Relaxed point defects in Nd2O3 (P-3m1)

Each is one defect in a periodic cell, named by the atoms that it adds and removes. Nearby atoms may have rearranged, and its site needn't be the most stable one. Unless it was free, the lattice is the bulk crystal's, which may come from another functional.

One O vacancy (Nd24O35, charge +2), loosely relaxed in r2SCAN:
59
Lattice="7.7012 0 -6.0299 -3.8506 6.6695 -6.0299 3.8506 6.6695 6.0299" pbc="T T T"
O 5.749 5.493 -8.193
O 1.865 5.571 -8.108
Nd 3.804 4.465 -7.527
Nd 5.858 7.663 -7.371
Nd 1.775 7.77 -7.369
O 3.81 6.903 -6.213
O 2.126 9.928 -6.202
O 5.597 9.861 -6.209
O 7.622 6.542 -6.052
O -0.075 6.801 -6.054
O 7.7 0.054 -6
O 1.967 3.343 -6.026
O 5.823 3.312 -6.001
Nd 7.701 2.224 -4.812
Nd 3.851 8.893 -4.553
Nd 3.908 2.273 -4.52
Nd 1.922 5.542 -4.532
Nd -1.997 5.584 -4.519
Nd 7.714 8.902 -4.529
Nd 5.901 5.492 -4.429
Nd -0.116 8.818 -4.435
Nd 5.767 12.369 -4.432
O -0.018 4.48 -3.963
O 3.895 4.511 -3.928
O 1.895 7.775 -3.919
O 5.797 7.757 -3.918
O 3.858 11.146 -3.92
O 7.623 11.126 -3.927
O 5.915 1.236 -3.686
O 7.736 4.261 -3.683
O -2.1 7.841 -3.69
O -0.001 2.225 -2.191
O 3.802 2.283 -2.164
O 1.942 5.534 -2.168
O 9.694 5.572 -2.158
O 7.712 8.925 -2.165
O 1.891 12.225 -2.166
O 5.815 5.603 -2.075
O 0.018 8.838 -2.079
O 3.85 8.894 -2.126
Nd 1.924 1.114 -1.573
Nd -0.004 4.447 -1.571
Nd 9.626 7.783 -1.569
Nd 3.885 4.479 -1.495
Nd 1.964 7.751 -1.504
Nd 5.783 7.832 -1.503
Nd 0.006 11.07 -1.497
Nd 3.801 11.101 -1.503
Nd 7.763 4.58 -1.337
O 1.88 3.312 0.028
O 3.831 6.63 0.005
O 7.852 6.668 -0.023
O 1.894 10.037 0.004
Nd 1.936 5.482 1.513
Nd 5.757 5.566 1.5
Nd 3.848 8.892 1.456
O 3.879 4.376 2.106
O 1.901 7.749 2.069
O 5.812 7.779 2.065

One O vacancy (Nd24O35), relaxed in r2SCAN:
59
Lattice="7.7012 0 -6.0299 -3.8506 6.6695 -6.0299 3.8506 6.6695 6.0299" pbc="T T T"
O 1.918 5.564 -8.163
O 5.772 5.558 -8.178
Nd 3.847 4.451 -7.523
Nd 1.914 7.785 -7.529
Nd 5.777 7.772 -7.53
O 5.758 3.347 -6.031
O 7.688 6.641 -6.002
O -0.026 6.691 -6.004
O 3.858 6.673 -6.043
O 5.773 10.013 -6.041
O 7.699 13.319 -6.03
Nd 7.701 2.225 -4.606
Nd 3.85 8.894 -4.563
Nd 3.862 2.228 -4.533
Nd -1.937 5.567 -4.533
Nd 1.922 5.563 -4.538
Nd 5.782 5.555 -4.528
Nd -0.01 8.89 -4.529
Nd 7.696 8.889 -4.539
Nd 5.773 12.239 -4.531
O 5.813 1.137 -3.85
O -0.005 4.448 -3.901
O 7.7 4.402 -3.851
O 3.848 4.454 -3.888
O -1.964 7.802 -3.854
O 1.926 7.785 -3.895
O 5.77 7.781 -3.892
O 3.85 11.114 -3.894
O 7.695 11.112 -3.892
O -0.002 2.225 -2.147
O 3.849 2.229 -2.147
O 1.919 5.562 -2.142
O 5.78 5.563 -2.13
O 9.627 5.557 -2.148
O -0.004 8.887 -2.134
O 3.849 8.894 -2.139
O 7.7 8.893 -2.142
O 1.926 12.233 -2.142
Nd 1.929 1.114 -1.509
Nd -0.007 4.451 -1.508
Nd 3.851 4.451 -1.492
Nd 7.707 4.458 -1.499
Nd 1.928 7.784 -1.5
Nd 5.771 7.789 -1.499
Nd 9.623 7.778 -1.508
Nd -0.002 11.114 -1.491
Nd 3.846 11.112 -1.5
O 1.942 3.349 0.001
O 5.768 3.332 -0.008
O 3.845 6.67 -0.002
O 7.739 6.68 0.026
O 1.922 10.005 -0.006
O 5.777 10.004 -0.004
Nd 1.92 5.545 1.497
Nd 5.777 5.556 1.493
Nd 3.848 8.892 1.487
O 3.855 4.445 2.143
O 1.922 7.777 2.13
O 5.78 7.783 2.128

One O vacancy (Nd24O35, charge -2, atomic moments summing to 1 μB), relaxed in r2SCAN:
59
Lattice="7.7012 0 -6.0299 -3.8506 6.6695 -6.0299 3.8506 6.6695 6.0299" pbc="T T T"
O 1.887 5.522 -8.2
O 5.831 5.57 -8.168
Nd 3.872 4.5 -7.56
Nd 1.978 7.75 -7.556
Nd 5.641 7.863 -7.605
O 5.671 3.392 -6.068
O 0.022 6.568 -6.045
O 3.805 6.557 -6.024
O 5.83 10.064 -6.018
O 7.683 13.278 -6.009
Nd 5.745 5.546 -4.564
Nd 1.909 5.56 -4.555
Nd 3.849 8.911 -4.622
Nd 7.705 8.86 -4.57
Nd 3.828 2.237 -4.526
Nd 7.744 2.186 -4.521
Nd -1.924 5.54 -4.519
Nd 0.015 8.953 -4.515
Nd 5.806 12.25 -4.534
O -1.845 7.748 -4.017
O 5.759 7.781 -3.95
O 5.749 1.164 -3.906
O 0.007 4.42 -3.86
O 3.831 4.448 -3.867
O 7.633 4.421 -3.901
O 1.938 7.792 -3.926
O 3.846 11.118 -3.927
O 7.714 11.075 -3.916
O 1.929 5.569 -2.152
O 5.779 5.569 -2.157
O 3.857 8.884 -2.168
O 7.681 8.9 -2.175
O 0.014 2.223 -2.081
O 3.853 2.213 -2.11
O 9.585 5.616 -2.103
O 0.028 8.867 -2.121
O 1.914 12.221 -2.121
Nd 1.945 1.092 -1.454
Nd 3.862 4.445 -1.484
Nd 7.711 4.381 -1.521
Nd 0.016 4.468 -1.465
Nd 1.938 7.78 -1.507
Nd 5.774 7.782 -1.523
Nd 9.6 7.821 -1.463
Nd -0.069 11.1 -1.491
Nd 3.837 11.103 -1.508
O 1.997 3.406 0.019
O 5.683 3.431 0.041
O 3.886 6.699 0
O 7.685 6.777 0.042
O 1.96 9.95 0.01
O 5.74 9.986 0.015
O 0.116 6.601 0.078
Nd 1.885 5.535 1.54
Nd 5.779 5.574 1.49
Nd 3.853 8.885 1.516
O 3.862 4.499 2.178
O 1.939 7.787 2.175
O 5.766 7.787 2.196

One O vacancy (Nd24O35, charge -4), loosely relaxed in r2SCAN:
59
Lattice="7.7012 0 -6.0299 -3.8506 6.6695 -6.0299 3.8506 6.6695 6.0299" pbc="T T T"
O 1.845 5.579 -8.125
O 5.91 5.63 -8.08
Nd 5.709 7.847 -7.566
Nd 3.917 4.603 -7.506
Nd 2.127 7.898 -7.525
O 5.76 3.595 -6.073
O 3.912 6.666 -6.018
O -0.193 6.523 -5.914
O 6.036 10.017 -5.905
O 5.666 1.01 -4.892
Nd 1.819 5.572 -4.575
Nd 3.913 8.885 -4.627
Nd 0.017 8.964 -4.57
Nd 3.801 2.23 -4.538
Nd 7.601 2.211 -4.497
Nd 5.756 5.478 -4.528
Nd 7.738 8.845 -4.493
Nd 5.924 12.14 -4.473
Nd -1.948 5.672 -4.418
O 3.719 4.448 -3.998
O 1.946 7.804 -4.001
O 3.889 11.104 -3.952
O 7.8 4.485 -3.9
O 5.795 7.785 -3.901
O -1.889 7.95 -3.898
O -0.024 4.414 -3.784
O 7.811 11.008 -3.783
O 3.838 2.037 -2.171
O 1.951 5.572 -2.197
O 5.637 5.64 -2.207
O 0.032 8.885 -2.177
O 3.814 8.899 -2.21
O 1.953 12.182 -2.183
O -0.023 2.184 -1.964
O 9.616 5.561 -2.011
O 7.694 8.921 -1.994
Nd 3.879 4.306 -1.613
Nd 7.554 4.488 -1.553
Nd 1.927 7.772 -1.517
Nd 5.735 7.8 -1.489
Nd 3.839 11.095 -1.505
Nd 1.923 1.022 -1.429
Nd 0.056 4.44 -1.406
Nd 0.02 11.095 -1.447
Nd 9.573 7.775 -1.32
O 2.12 3.432 -0.071
O 7.308 6.591 -0.092
O 5.672 3.458 -0.02
O 1.938 9.886 0.002
O 5.604 10.001 0.043
O 0.225 13.083 0.006
O 0.186 6.669 0.065
O 3.804 6.777 0.055
Nd 1.972 5.603 1.541
Nd 5.784 5.568 1.466
Nd 3.817 8.892 1.563
O 3.85 4.469 2.191
O 5.713 7.78 2.207
O 1.944 7.778 2.271

One O vacancy (Nd24O35, charge -3, atomic moments summing to 1.5 μB), relaxed in r2SCAN:
59
Lattice="7.7012 0 -6.0299 -3.8506 6.6695 -6.0299 3.8506 6.6695 6.0299" pbc="T T T"
O 1.884 5.535 -8.189
O 5.851 5.573 -8.128
Nd 2.056 7.826 -7.599
Nd 5.682 7.869 -7.6
Nd 3.873 4.518 -7.539
O 5.648 3.401 -6.034
O -0.086 6.5 -5.998
O 3.816 6.553 -6.002
O 5.896 10.038 -6.005
Nd 1.884 5.559 -4.564
Nd 3.848 8.894 -4.629
Nd 7.713 8.858 -4.563
Nd 3.843 2.22 -4.5
Nd 7.707 2.224 -4.478
Nd -1.921 5.55 -4.498
Nd 5.72 5.522 -4.534
Nd -0.004 8.961 -4.535
Nd 5.835 12.202 -4.533
O 5.739 1.076 -4.002
O 7.691 4.507 -4.001
O -1.865 7.763 -3.998
O 1.926 7.788 -3.953
O 3.857 11.11 -3.954
O 3.786 4.445 -3.876
O 5.764 7.778 -3.948
O 7.731 11.064 -3.875
O 0.005 4.415 -3.814
O 1.944 5.565 -2.152
O 5.769 5.606 -2.156
O 0.043 8.878 -2.161
O 3.848 8.892 -2.176
O 7.681 8.91 -2.154
O 1.921 12.209 -2.161
O 3.828 2.153 -2.102
O 9.58 5.619 -2.098
O -0.001 2.224 -2.04
Nd 7.676 4.321 -1.57
Nd 3.894 4.392 -1.51
Nd 1.933 7.776 -1.513
Nd 5.774 7.796 -1.512
Nd -0.068 11.105 -1.509
Nd 3.837 11.112 -1.515
Nd 1.924 1.062 -1.435
Nd 0.043 4.466 -1.43
Nd 9.582 7.814 -1.429
O 2.044 3.409 -0.004
O 5.692 3.42 0.028
O 0.173 6.691 0.037
O 3.88 6.728 0.021
O 7.609 6.823 0.035
O 1.955 9.95 0.017
O 5.704 10.006 0.02
O 0.016 13.201 0.003
Nd 1.93 5.573 1.533
Nd 5.797 5.59 1.465
Nd 3.849 8.893 1.535
O 3.88 4.501 2.152
O 1.944 7.805 2.214
O 5.747 7.792 2.208

One O vacancy (Nd24O35, charge -1, atomic moments summing to 0.5 μB), relaxed in r2SCAN:
59
Lattice="7.7012 0 -6.0299 -3.8506 6.6695 -6.0299 3.8506 6.6695 6.0299" pbc="T T T"
O 1.914 5.572 -8.167
O 5.781 5.552 -8.145
Nd 1.977 7.857 -7.58
Nd 3.838 4.465 -7.508
Nd 5.814 7.77 -7.516
O 1.951 9.985 -6.057
O 5.74 3.359 -5.998
O -0.117 6.649 -5.958
O 3.855 6.673 -6.04
O 5.822 9.976 -6.021
Nd 3.851 8.877 -4.573
Nd 5.782 12.185 -4.552
Nd 3.9 2.221 -4.501
Nd 7.658 2.266 -4.547
Nd 5.767 5.524 -4.501
Nd -1.943 5.573 -4.516
Nd 1.89 5.569 -4.547
Nd -0.034 8.884 -4.548
Nd 7.698 8.88 -4.529
O 5.812 1.038 -3.925
O -0.012 4.447 -3.857
O 3.795 4.466 -3.904
O 7.767 4.491 -3.934
O 1.914 7.783 -3.914
O 5.775 7.777 -3.886
O 3.85 11.1 -3.914
O 7.702 11.097 -3.861
O -1.983 7.807 -3.838
O 0.006 8.894 -2.168
O 3.841 8.904 -2.159
O 1.931 12.226 -2.176
O -0.017 2.224 -2.107
O 3.813 2.171 -2.128
O 9.629 5.546 -2.146
O 1.935 5.56 -2.133
O 5.77 5.622 -2.117
O 7.703 8.9 -2.119
Nd 7.656 4.401 -1.557
Nd 1.906 1.091 -1.482
Nd 3.891 4.4 -1.527
Nd 0.015 4.451 -1.478
Nd 1.928 7.785 -1.508
Nd 5.768 7.815 -1.483
Nd 9.609 7.756 -1.479
Nd 0.007 11.116 -1.507
Nd 3.851 11.123 -1.508
O 1.985 3.345 -0.008
O 0.035 6.706 -0.001
O 3.854 6.725 0.018
O 7.705 6.716 0.036
O 1.921 10.005 -0.005
O 5.724 10.035 -0.015
O 0.015 13.244 -0.02
Nd 1.974 5.576 1.484
Nd 5.802 5.58 1.472
Nd 3.85 8.901 1.507
O 3.884 4.446 2.113
O 5.771 7.797 2.14
O 1.932 7.79 2.165

One O vacancy (Nd24O35, charge +1, atomic moments summing to 0.4 μB), relaxed in r2SCAN:
59
Lattice="7.7012 0 -6.0299 -3.8506 6.6695 -6.0299 3.8506 6.6695 6.0299" pbc="T T T"
O 5.753 5.536 -8.189
O 1.9 5.575 -8.141
Nd 3.823 4.454 -7.528
Nd 5.797 7.734 -7.463
Nd 1.871 7.786 -7.462
O 3.839 6.773 -6.1
O 5.689 9.943 -6.1
O 2.016 9.962 -6.099
O 7.696 0.037 -6.018
O 1.953 3.347 -6.031
O 5.807 3.323 -6.018
O 7.63 6.61 -6.036
O -0.021 6.758 -6.038
Nd 7.699 2.225 -4.693
Nd 3.885 2.253 -4.53
Nd 5.834 5.539 -4.495
Nd -1.969 5.575 -4.532
Nd 1.927 5.558 -4.532
Nd -0.048 8.852 -4.496
Nd 3.849 8.893 -4.528
Nd 7.698 8.894 -4.534
Nd 5.761 12.29 -4.497
O -0.013 4.468 -3.938
O 3.87 4.48 -3.907
O 1.913 7.78 -3.884
O 5.781 7.772 -3.883
O 3.852 11.127 -3.884
O 7.661 11.119 -3.912
O 5.846 1.171 -3.791
O 7.714 4.356 -3.792
O -2.012 7.815 -3.793
O -0.003 2.227 -2.178
O 3.839 2.255 -2.156
O 9.655 5.553 -2.156
O 1.926 5.548 -2.147
O 5.798 5.573 -2.108
O -0.003 8.866 -2.109
O 3.85 8.895 -2.109
O 7.709 8.904 -2.148
O 1.911 12.235 -2.146
Nd 1.934 1.122 -1.54
Nd -0.015 4.454 -1.54
Nd 3.865 4.467 -1.496
Nd 1.936 7.77 -1.493
Nd 5.78 7.8 -1.492
Nd 9.627 7.77 -1.539
Nd 0.007 11.092 -1.497
Nd 3.832 11.114 -1.493
Nd 7.728 4.493 -1.432
O 1.897 3.317 0.012
O 3.842 6.642 0.001
O 7.788 6.643 -0.007
O 1.901 10.024 -0.002
Nd 1.931 5.514 1.5
Nd 5.773 5.557 1.498
Nd 3.849 8.893 1.472
O 3.868 4.412 2.122
O 1.911 7.76 2.093
O 5.799 7.782 2.092

One O vacancy (Nd24O35, charge +2), relaxed in HSE06:
59
Lattice="7.7012 0 -6.0299 -3.8506 6.6695 -6.0299 3.8506 6.6695 6.0299" pbc="T T T"
O 5.738 5.468 -8.191
O 1.851 5.564 -8.112
Nd 3.786 4.459 -7.549
Nd 5.875 7.639 -7.364
Nd 1.75 7.767 -7.365
O 3.802 6.935 -6.256
O 5.571 9.835 -6.256
O 2.166 9.917 -6.251
O 7.601 6.527 -6.057
O -0.076 6.827 -6.06
O 7.707 0.082 -5.975
O 1.971 3.343 -6.026
O 5.841 3.29 -5.975
Nd 7.7 2.224 -4.787
Nd 3.848 8.894 -4.593
Nd 3.904 2.289 -4.5
Nd 1.915 5.532 -4.499
Nd -2.011 5.575 -4.5
Nd 7.728 8.899 -4.5
Nd 5.914 5.495 -4.412
Nd -0.125 8.805 -4.412
Nd 5.759 12.381 -4.413
O -0.021 4.481 -3.951
O 3.902 4.524 -3.928
O 1.898 7.767 -3.929
O 5.799 7.767 -3.929
O 3.85 11.146 -3.931
O 7.607 11.125 -3.927
O 5.899 1.229 -3.674
O 7.737 4.28 -3.673
O -2.088 7.831 -3.675
O -0.001 2.226 -2.193
O 3.787 2.302 -2.163
O 1.938 5.53 -2.164
O 9.721 5.573 -2.16
O 7.719 8.923 -2.164
O 1.891 12.23 -2.164
O 5.813 5.621 -2.081
O 0.032 8.83 -2.081
O 3.849 8.894 -2.148
Nd 1.924 1.121 -1.57
Nd -0.009 4.445 -1.569
Nd 9.632 7.778 -1.57
Nd 3.889 4.496 -1.518
Nd 1.976 7.747 -1.535
Nd 5.78 7.847 -1.535
Nd 0.02 11.057 -1.518
Nd 3.792 11.09 -1.536
Nd 7.773 4.607 -1.333
O 3.831 6.628 0.005
O 7.875 6.659 -0.03
O 1.895 10.041 0.004
O 1.851 3.305 0.056
Nd 1.952 5.478 1.531
Nd 5.755 5.578 1.529
Nd 3.849 8.893 1.476
O 3.887 4.363 2.104
O 1.904 7.749 2.08
O 5.813 7.78 2.078

One O vacancy (Nd24O35, charge +1, atomic moments summing to 0.4 μB), relaxed in HSE06:
59
Lattice="7.7012 0 -6.0299 -3.8506 6.6695 -6.0299 3.8506 6.6695 6.0299" pbc="T T T"
O 5.757 5.527 -8.186
O 1.892 5.571 -8.141
Nd 3.82 4.453 -7.544
Nd 5.812 7.723 -7.472
Nd 1.853 7.78 -7.472
O 3.836 6.775 -6.114
O 5.689 9.939 -6.112
O 2.019 9.963 -6.112
O 7.696 0.042 -6.011
O 1.952 3.347 -6.033
O 5.81 3.321 -6.011
O 7.629 6.609 -6.037
O -0.022 6.76 -6.038
Nd 7.7 2.225 -4.675
Nd 3.881 2.256 -4.513
Nd 5.835 5.54 -4.477
Nd -1.969 5.571 -4.514
Nd 1.926 5.554 -4.513
Nd -0.048 8.85 -4.477
Nd 3.849 8.894 -4.541
Nd 7.702 8.896 -4.514
Nd 5.76 12.292 -4.478
O -0.012 4.465 -3.933
O 3.872 4.482 -3.905
O 1.916 7.778 -3.891
O 5.78 7.776 -3.89
O 3.85 11.125 -3.891
O 7.658 11.12 -3.91
O 5.84 1.172 -3.787
O 7.716 4.36 -3.786
O -2.009 7.811 -3.788
O -0.002 2.226 -2.178
O 3.829 2.256 -2.155
O 9.661 5.56 -2.153
O 1.926 5.546 -2.146
O 5.799 5.581 -2.108
O 0.004 8.862 -2.11
O 3.85 8.894 -2.128
O 7.711 8.904 -2.146
O 1.911 12.234 -2.146
Nd 1.928 1.121 -1.551
Nd -0.011 4.448 -1.551
Nd 9.629 7.775 -1.55
Nd 3.866 4.47 -1.512
Nd 1.944 7.769 -1.515
Nd 5.777 7.808 -1.514
Nd 0.009 11.089 -1.512
Nd 3.827 11.108 -1.514
Nd 7.732 4.511 -1.441
O 1.893 3.315 0.018
O 3.844 6.643 -0.001
O 7.79 6.643 -0.008
O 1.901 10.022 -0.004
Nd 1.934 5.516 1.517
Nd 5.769 5.559 1.518
Nd 3.849 8.893 1.487
O 3.867 4.41 2.125
O 1.913 7.762 2.098
O 5.797 7.782 2.096

One O vacancy (Nd24O35), relaxed in HSE06:
59
Lattice="7.7012 0 -6.0299 -3.8506 6.6695 -6.0299 3.8506 6.6695 6.0299" pbc="T T T"
O 1.912 5.56 -8.164
O 5.777 5.552 -8.18
Nd 3.846 4.452 -7.54
Nd 1.9 7.777 -7.544
Nd 5.791 7.762 -7.543
O 5.759 3.349 -6.029
O 7.693 6.637 -6.001
O -0.03 6.69 -6.003
O 3.855 6.671 -6.047
O 5.773 10.01 -6.04
O 7.697 13.319 -6.028
Nd 7.7 2.226 -4.584
Nd 3.848 8.894 -4.559
Nd 3.86 2.23 -4.52
Nd -1.936 5.567 -4.52
Nd 1.922 5.559 -4.518
Nd 5.782 5.554 -4.513
Nd -0.011 8.89 -4.512
Nd 7.698 8.891 -4.52
Nd 5.774 12.24 -4.514
O 5.807 1.137 -3.85
O -0.005 4.447 -3.898
O 3.849 4.454 -3.887
O -1.961 7.8 -3.852
O 1.926 7.783 -3.897
O 5.77 7.783 -3.896
O 3.849 11.114 -3.897
O 7.695 11.114 -3.891
O 7.7 4.408 -3.85
O -0.002 2.224 -2.144
O 3.841 2.227 -2.148
O 1.922 5.56 -2.141
O 5.779 5.572 -2.131
O 9.628 5.564 -2.148
O 0.004 8.884 -2.133
O 3.849 8.894 -2.149
O 7.7 8.893 -2.143
O 1.925 12.229 -2.142
Nd 1.925 1.109 -1.523
Nd -0.001 4.449 -1.522
Nd 3.853 4.449 -1.507
Nd 7.707 4.475 -1.513
Nd 1.936 7.782 -1.517
Nd 5.769 7.796 -1.517
Nd 9.622 7.782 -1.522
Nd -0.004 11.111 -1.506
Nd 3.842 11.108 -1.518
O 1.943 3.347 0.003
O 5.769 3.333 -0.012
O 3.849 6.671 -0.002
O 7.74 6.685 0.027
O 1.922 10.003 -0.008
O 5.774 10.006 -0.005
Nd 1.922 5.547 1.511
Nd 5.774 5.557 1.512
Nd 3.849 8.892 1.505
O 3.854 4.445 2.145
O 1.924 7.779 2.133
O 5.778 7.782 2.131

One O vacancy (Nd24O35, charge -1, atomic moments summing to 0.5 μB), relaxed in HSE06:
59
Lattice="7.7012 0 -6.0299 -3.8506 6.6695 -6.0299 3.8506 6.6695 6.0299" pbc="T T T"
O 1.913 5.567 -8.162
O 5.788 5.555 -8.151
Nd 1.971 7.854 -7.594
Nd 3.844 4.468 -7.525
Nd 5.821 7.768 -7.53
O 1.954 9.984 -6.064
O 5.747 3.359 -5.998
O -0.119 6.649 -5.953
O 3.855 6.675 -6.04
O 5.82 9.977 -6.018
Nd 3.851 8.877 -4.566
Nd 3.91 2.22 -4.49
Nd 7.652 2.275 -4.522
Nd 5.761 5.511 -4.484
Nd -1.935 5.579 -4.509
Nd 1.891 5.564 -4.526
Nd -0.039 8.891 -4.527
Nd 7.697 8.884 -4.513
Nd 5.789 12.189 -4.529
O 5.815 1.037 -3.917
O -0.01 4.442 -3.862
O 3.789 4.461 -3.901
O 7.765 4.497 -3.926
O 1.912 7.781 -3.916
O 5.775 7.775 -3.892
O 3.853 11.103 -3.916
O 7.709 11.102 -3.862
O -1.985 7.809 -3.835
O 0.01 8.894 -2.164
O 3.839 8.9 -2.167
O 1.934 12.221 -2.17
O -0.013 2.223 -2.108
O 3.813 2.163 -2.131
O 1.935 5.558 -2.134
O 5.765 5.623 -2.12
O 9.626 5.554 -2.144
O 7.7 8.9 -2.121
Nd 7.648 4.415 -1.573
Nd 1.906 1.087 -1.499
Nd 0.019 4.448 -1.5
Nd 3.893 4.391 -1.545
Nd 1.932 7.78 -1.524
Nd 5.765 7.816 -1.503
Nd 9.608 7.762 -1.501
Nd 0.001 11.119 -1.518
Nd 3.851 11.114 -1.524
O 1.983 3.343 -0.007
O 0.033 6.708 -0.005
O 3.853 6.723 0.02
O 7.705 6.716 0.035
O 1.922 10.002 -0.007
O 5.725 10.035 -0.019
O 0.016 13.246 -0.023
Nd 1.967 5.579 1.5
Nd 5.798 5.582 1.497
Nd 3.853 8.896 1.521
O 3.876 4.451 2.12
O 5.773 7.797 2.14
O 1.93 7.793 2.162

One O vacancy (Nd24O35, charge -2, atomic moments summing to 1 μB), loosely relaxed in HSE06:
59
Lattice="7.7012 0 -6.0299 -3.8506 6.6695 -6.0299 3.8506 6.6695 6.0299" pbc="T T T"
O 1.885 5.509 -8.205
O 5.846 5.574 -8.17
Nd 3.885 4.508 -7.572
Nd 1.96 7.722 -7.566
Nd 5.65 7.865 -7.62
O 5.663 3.4 -6.075
O 0.022 6.539 -6.054
O 3.795 6.532 -6.029
O 5.843 10.079 -6.021
O 7.677 13.272 -6.006
Nd 3.845 8.916 -4.611
Nd 3.826 2.224 -4.511
Nd 7.746 2.185 -4.51
Nd -1.911 5.543 -4.504
Nd 5.739 5.538 -4.542
Nd 1.914 5.552 -4.54
Nd 7.714 8.866 -4.55
Nd 0.013 8.967 -4.495
Nd 5.819 12.246 -4.516
O -1.843 7.752 -4.021
O 5.757 7.783 -3.967
O 5.753 1.164 -3.896
O 0.013 4.418 -3.854
O 3.834 4.435 -3.862
O 7.624 4.415 -3.889
O 1.938 7.792 -3.939
O 3.843 11.118 -3.937
O 7.728 11.077 -3.909
O 1.935 5.57 -2.156
O 5.775 5.575 -2.161
O 3.854 8.884 -2.176
O 7.677 8.899 -2.178
O 0.015 2.224 -2.073
O 3.851 2.201 -2.107
O 9.574 5.628 -2.106
O 0.036 8.87 -2.126
O 1.913 12.218 -2.124
Nd 1.941 1.083 -1.476
Nd 3.866 4.437 -1.492
Nd 7.709 4.408 -1.532
Nd 0.024 4.468 -1.481
Nd 1.943 7.779 -1.526
Nd 5.769 7.787 -1.543
Nd 9.597 7.831 -1.481
Nd -0.084 11.102 -1.506
Nd 3.833 11.099 -1.526
O 2.003 3.42 0.024
O 3.892 6.701 -0.002
O 7.675 6.794 0.04
O 1.967 9.938 0.012
O 5.731 9.977 0.022
O 5.659 3.458 0.054
O 0.145 6.591 0.083
Nd 5.771 5.573 1.504
Nd 3.854 8.887 1.532
Nd 1.874 5.543 1.551
O 3.854 4.508 2.185
O 1.942 7.796 2.181
O 5.761 7.785 2.201

One O vacancy (Nd24O35, charge -3, atomic moments summing to 1.4 μB), loosely relaxed in HSE06:
59
Lattice="7.7012 0 -6.0299 -3.8506 6.6695 -6.0299 3.8506 6.6695 6.0299" pbc="T T T"
O 1.9 5.516 -8.2
O 5.877 5.598 -8.119
Nd 2.053 7.797 -7.625
Nd 5.703 7.886 -7.631
Nd 3.904 4.525 -7.547
O 5.608 3.412 -6.036
O -0.102 6.409 -6.004
O 3.809 6.493 -6.005
O 5.953 10.05 -6.011
Nd 1.883 5.548 -4.55
Nd 3.852 8.889 -4.595
Nd 3.837 2.193 -4.482
Nd 7.703 2.226 -4.475
Nd 5.676 5.483 -4.509
Nd -1.894 5.563 -4.485
Nd 7.729 8.862 -4.549
Nd -0.014 9.016 -4.51
Nd 5.889 12.182 -4.507
O 5.749 1.062 -4.014
O 7.672 4.501 -4.015
O -1.864 7.784 -4.017
O 1.917 7.8 -3.99
O 5.763 7.763 -3.985
O 3.872 11.112 -3.992
O 3.767 4.414 -3.861
O 7.768 11.063 -3.865
O 0.01 4.407 -3.789
O 1.951 5.581 -2.166
O 5.747 5.603 -2.168
O 0.05 8.896 -2.173
O 3.851 8.893 -2.194
O 7.67 8.912 -2.166
O 1.93 12.193 -2.168
O 3.832 2.12 -2.087
O 9.543 5.629 -2.085
O -0.001 2.225 -1.997
Nd 7.648 4.332 -1.601
Nd 1.916 1.032 -1.452
Nd 3.886 4.367 -1.514
Nd 0.07 4.477 -1.45
Nd 1.934 7.781 -1.521
Nd 5.774 7.793 -1.521
Nd 9.562 7.831 -1.451
Nd -0.09 11.125 -1.513
Nd 3.844 11.109 -1.522
O 2.071 3.45 -0.002
O 5.643 3.465 0.022
O 0.271 6.719 0.025
O 3.891 6.758 0.039
O 7.529 6.895 0.029
O 1.982 9.924 0.037
O 5.673 9.996 0.038
O 0.026 13.156 -0.005
Nd 1.907 5.586 1.547
Nd 5.784 5.597 1.482
Nd 3.85 8.894 1.549
O 3.861 4.533 2.172
O 1.952 7.811 2.24
O 5.735 7.79 2.24

One O vacancy (Nd24O35, charge -4), loosely relaxed in HSE06:
59
Lattice="7.7012 0 -6.0299 -3.8506 6.6695 -6.0299 3.8506 6.6695 6.0299" pbc="T T T"
O 1.861 5.569 -8.131
O 5.931 5.659 -8.092
Nd 5.722 7.854 -7.591
Nd 3.951 4.627 -7.516
Nd 2.127 7.887 -7.516
O 5.76 3.644 -6.078
O 3.919 6.658 -6.031
O -0.206 6.494 -5.903
O 6.129 10.033 -5.863
O 5.664 0.994 -4.943
Nd 3.924 8.878 -4.595
Nd 3.807 2.203 -4.52
Nd 7.565 2.209 -4.461
Nd 5.727 5.45 -4.519
Nd 1.804 5.552 -4.541
Nd 7.747 8.857 -4.473
Nd 0.004 8.993 -4.542
Nd 5.977 12.139 -4.457
Nd -1.94 5.696 -4.42
O 3.696 4.41 -3.995
O 1.939 7.806 -4.025
O 3.913 11.107 -3.985
O 7.787 4.492 -3.895
O 5.801 7.78 -3.917
O -1.904 7.975 -3.896
O -0.03 4.403 -3.77
O 7.847 11.013 -3.76
O 3.84 2.005 -2.178
O 1.949 5.576 -2.2
O 5.601 5.643 -2.227
O 0.04 8.891 -2.178
O 3.812 8.902 -2.221
O 1.968 12.161 -2.191
O 9.592 5.578 -1.985
O 7.688 8.917 -1.987
O -0.018 2.179 -1.935
Nd 3.872 4.269 -1.625
Nd 7.508 4.519 -1.575
Nd 1.932 7.773 -1.519
Nd 5.731 7.797 -1.5
Nd 0.013 11.103 -1.451
Nd 3.852 11.088 -1.525
Nd 1.927 0.993 -1.45
Nd 0.061 4.447 -1.425
Nd 9.566 7.797 -1.345
O 2.147 3.435 -0.087
O 7.219 6.584 -0.109
O 5.632 3.484 -0.036
O 1.949 9.855 -0.006
O 0.274 13.043 0.007
O 0.231 6.675 0.056
O 3.792 6.811 0.067
O 5.561 9.992 0.06
Nd 5.782 5.566 1.475
Nd 1.954 5.625 1.557
Nd 3.822 8.886 1.565
O 3.83 4.491 2.197
O 5.71 7.772 2.216
O 1.952 7.783 2.282
